HfZr5GaSb2 (Amm2)

This crystal was derived from Hf6GaSb2 (P-62m; itself a constructed crystal) by replacing 83.3% of the Hf by Zr in an ordered pattern.

r2SCAN: meta-GGA DFT (our DFT code), gave the structure
HISS: hybrid DFT (our DFT code), relaxed for itself
PBEsol: plane-wave DFT (our DFT code), relaxed for itself

Computing times, on virtual CPUs of a shared AMD EPYC server
Method | k-points | One run
r2SCAN (our DFT code) | 5×5×9 | 91 s on 1 CPU
PBEsol (our DFT code) | 5×5×9 | 55 s on 1 CPU
rSCAN (VASP) | 5×5×9 | not given
HISS (our DFT code) | 5×5×9 | 71 s on 8 CPUs
One run is the wall time to compute the 9-atom cell from scratch, at fixed geometry with those k-points, plus any analysis of its bands, orbitals and charges, which differs between methods.

HISS tends to make a metal's bands too wide and its moments too large, so a GGA is often nearer to measurement. HISS is a doubly range-separated hybrid on PBE, with exact exchange only at middle range. The density of states is a broadened average over interpolated bands, and can be 20% or more from the value at the Fermi level itself.

Formation energy (eV/atom): r2SCAN gives −0.732, PBEsol gives −0.686
Volume per atom (Å³): r2SCAN gives 21.87, HISS gives 21.59, PBEsol gives 21.20
Bulk modulus (GPa): r2SCAN gives 119, PBEsol gives 124
Density of states within 0.4 eV of E_F (states/eV per atom): r2SCAN gives 0.40, HISS gives 0.29, PBEsol gives 0.47
Shear modulus (GPa): r2SCAN gives 64, PBEsol gives 64
Debye temperature from elasticity (K): r2SCAN gives 335, PBEsol gives 334

It has no band gap in r2SCAN, and the states at the Fermi level are mainly Zr d. It has none in HISS either.

At 0 K, PBEsol finds no imaginary vibration at the zone centre. Its r2SCAN energy of mixing from Hf6GaSb2 and Zr6GaSb2 in the P-62m structure is −15 meV/atom.

The crystal is orthorhombic (Amm2). Its primitive cell in extended XYZ format, in Å:
9
Lattice="7.6096 -0.0044 0 -3.8086 6.5879 0 0 0 3.9271" pbc="T T T"
Ga 0.005 0.008 0
Sb 0.005 4.382 1.964
Sb 3.793 2.196 1.964
Zr -0.752 6.586 0
Zr 2.268 3.929 0
Zr 6.079 2.642 0
Zr 5.754 0.005 1.964
Zr -2.873 4.986 1.964
Hf 0.924 1.601 1.964